Relaxed structures: Fm-3m BaF2(111) on P63/mmc SrCuAs(11-20)

4 cells of BaF2(111) on 1 of SrCuAs(11-20), with [1-21] along [1-100]; the film is strained by −2.2% and −2.5% in the plane and +2.2% along its normal. The learned potential PET-MAD placed the film on the substrate, for up to three pairs of terminations. DFT then relaxed up to 6 Å on each side of the interface, with the rest of the substrate held and the rest of the film rigid, and the same atoms of each slab alone.

The interface (22 As, 24 Ba, 22 Cu, 48 F and 22 Sr atoms), relaxed in r2SCAN+rVV10:
138
Lattice="7.3473 0 0 0 8.5123 0 0 0 57.6" pbc="T T F"
As 2.3 2.123 7.11
Sr 0 4.257 7.147
As 5.05 6.378 7.111
Sr 0.003 8.511 7.148
Cu 4.589 2.126 7.474
Cu 2.756 6.377 7.473
As 6.165 2.127 9.238
As 1.184 6.384 9.243
Cu 1.273 2.129 9.267
Sr 3.673 4.254 9.278
Cu 6.076 6.385 9.269
Sr 3.672 8.511 9.274
Sr 7.346 0 11.387
As 2.443 2.125 11.395
Cu 4.895 2.128 11.375
Sr 0.001 4.254 11.387
Cu 2.455 6.385 11.377
As 4.906 6.382 11.397
Sr 3.674 0 13.489
Cu 1.225 2.128 13.489
As 6.123 2.128 13.489
Sr 3.674 4.256 13.489
As 1.225 6.384 13.489
Cu 6.123 6.384 13.489
Sr 0 0 15.61
As 2.449 2.128 15.61
Cu 4.898 2.128 15.61
Sr 0 4.256 15.61
Cu 2.449 6.384 15.61
As 4.898 6.384 15.61
Sr 3.674 0 17.731
Cu 1.225 2.128 17.731
As 6.123 2.128 17.731
Sr 3.674 4.256 17.731
As 1.225 6.384 17.731
Cu 6.123 6.384 17.731
Sr 0 0 19.852
As 2.449 2.128 19.852
Cu 4.898 2.128 19.852
Sr 0 4.256 19.852
Cu 2.449 6.384 19.852
As 4.898 6.384 19.852
Sr 3.674 0 21.973
Cu 1.225 2.128 21.973
As 6.123 2.128 21.973
Sr 3.674 4.256 21.973
As 1.225 6.384 21.973
Cu 6.123 6.384 21.973
As 2.449 2.127 24.066
Cu 4.905 2.128 24.103
Sr 0.004 4.257 24.082
Cu 2.469 6.384 24.054
As 4.909 6.383 24.097
Sr 0.004 8.51 24.082
As 1.223 6.382 26.121
Sr 3.688 0.008 26.196
Cu 1.258 2.127 26.171
As 6.178 2.127 26.24
Sr 3.689 4.246 26.196
Cu 6.084 6.383 26.261
Cu 2.7 6.381 28.03
Cu 4.696 2.126 28.081
As 2.359 2.126 28.296
Sr 0.112 4.347 28.298
Sr 0.111 8.418 28.297
As 4.956 6.383 28.52
F 1.07 6.382 29.392
F 4.671 2.123 30.58
F 0.542 0.103 30.673
F 0.542 4.147 30.673
Ba 3.174 0.055 31.13
Ba 3.174 4.188 31.132
Ba 6.925 6.381 31.582
Ba 6.858 2.124 31.757
F 2.137 6.378 32.25
F 2.081 2.121 32.35
F 5.513 4.346 32.409
F 5.513 8.415 32.409
F 3.171 4.247 34.108
F 3.171 8.505 34.107
F 6.896 6.377 34.186
F 6.857 2.121 34.284
Ba 2.009 2.119 35.091
Ba 5.608 4.266 35.12
Ba 2.002 6.376 35.057
Ba 5.607 8.486 35.12
F 4.423 2.12 36.044
F 0.749 4.248 36.044
F 4.423 6.376 36.044
F 0.749 8.504 36.044
F 1.97 2.122 37.79
F 5.644 4.25 37.79
F 1.97 6.378 37.79
F 5.644 8.506 37.79
Ba 4.421 2.121 38.733
Ba 0.748 4.249 38.733
Ba 4.421 6.377 38.733
Ba 0.748 8.505 38.733
F 6.872 2.12 39.675
F 3.198 4.248 39.675
F 6.872 6.376 39.675
F 3.198 8.504 39.675
F 4.42 2.122 41.421
F 0.746 4.25 41.421
F 4.42 6.378 41.421
F 0.746 8.506 41.421
Ba 6.87 2.121 42.364
Ba 3.197 4.249 42.364
Ba 6.87 6.377 42.364
Ba 3.197 8.505 42.364
F 1.974 2.12 43.306
F 5.647 4.248 43.306
F 1.974 6.376 43.306
F 5.647 8.504 43.306
F 6.869 2.122 45.052
F 3.195 4.25 45.052
F 6.869 6.378 45.052
F 3.195 8.506 45.052
Ba 1.97 2.121 46.006
Ba 5.644 4.249 46.006
Ba 1.97 6.377 46.006
Ba 5.644 8.505 46.006
F 4.425 2.121 46.964
F 0.751 4.249 46.964
F 4.425 6.377 46.964
F 0.751 8.505 46.964
F 1.971 2.117 48.673
F 5.645 4.245 48.673
F 1.971 6.373 48.673
F 5.645 8.502 48.673
Ba 4.42 2.116 49.634
Ba 0.747 4.244 49.634
Ba 4.42 6.372 49.634
Ba 0.747 8.501 49.634
F 6.874 2.117 50.528
F 3.2 4.245 50.528
F 6.874 6.373 50.528
F 3.2 8.502 50.528

The strained slab of Fm-3m BaF2(111) alone (24 Ba and 48 F atoms), relaxed in r2SCAN+rVV10:
72
Lattice="7.3473 0 0 0 8.5123 0 0 0 33.6" pbc="T T F"
F 4.448 2.119 6.825
F 0.777 4.248 6.822
F 4.45 6.376 6.822
F 0.776 8.503 6.824
Ba 6.898 2.117 7.713
Ba 3.225 4.246 7.715
Ba 6.899 6.373 7.717
Ba 3.225 8.501 7.716
F 2.002 2.117 8.676
F 5.679 4.245 8.676
F 2.005 6.373 8.679
F 5.678 8.501 8.676
F 6.9 2.118 10.384
F 3.227 4.246 10.383
F 6.901 6.374 10.383
F 3.227 8.503 10.383
Ba 2.003 2.117 11.34
Ba 5.678 4.244 11.342
Ba 2.005 6.372 11.343
Ba 5.678 8.501 11.343
F 4.458 2.117 12.294
F 0.785 4.245 12.294
F 4.458 6.373 12.294
F 0.785 8.502 12.294
F 2.006 2.119 14.041
F 5.68 4.247 14.041
F 2.006 6.375 14.041
F 5.68 8.503 14.041
Ba 4.457 2.119 14.983
Ba 0.783 4.247 14.983
Ba 4.457 6.375 14.983
Ba 0.783 8.503 14.983
F 6.907 2.117 15.925
F 3.234 4.245 15.925
F 6.907 6.373 15.925
F 3.234 8.502 15.925
F 4.455 2.119 17.672
F 0.781 4.247 17.672
F 4.455 6.375 17.672
F 0.781 8.503 17.672
Ba 6.906 2.119 18.614
Ba 3.232 4.247 18.614
Ba 6.906 6.375 18.614
Ba 3.232 8.503 18.614
F 2.009 2.117 19.556
F 5.683 4.245 19.556
F 2.009 6.373 19.556
F 5.683 8.502 19.556
F 6.904 2.119 21.303
F 3.231 4.247 21.303
F 6.904 6.375 21.303
F 3.231 8.503 21.303
Ba 2.006 2.118 22.256
Ba 5.68 4.246 22.256
Ba 2.006 6.374 22.256
Ba 5.68 8.502 22.256
F 4.46 2.118 23.214
F 0.786 4.247 23.214
F 4.46 6.375 23.214
F 0.786 8.503 23.214
F 2.006 2.115 24.923
F 5.68 4.243 24.923
F 2.006 6.371 24.923
F 5.68 8.499 24.923
Ba 4.456 2.114 25.884
Ba 0.782 4.242 25.884
Ba 4.456 6.37 25.884
Ba 0.782 8.498 25.884
F 6.91 2.115 26.778
F 3.236 4.243 26.778
F 6.91 6.371 26.778
F 3.236 8.499 26.778
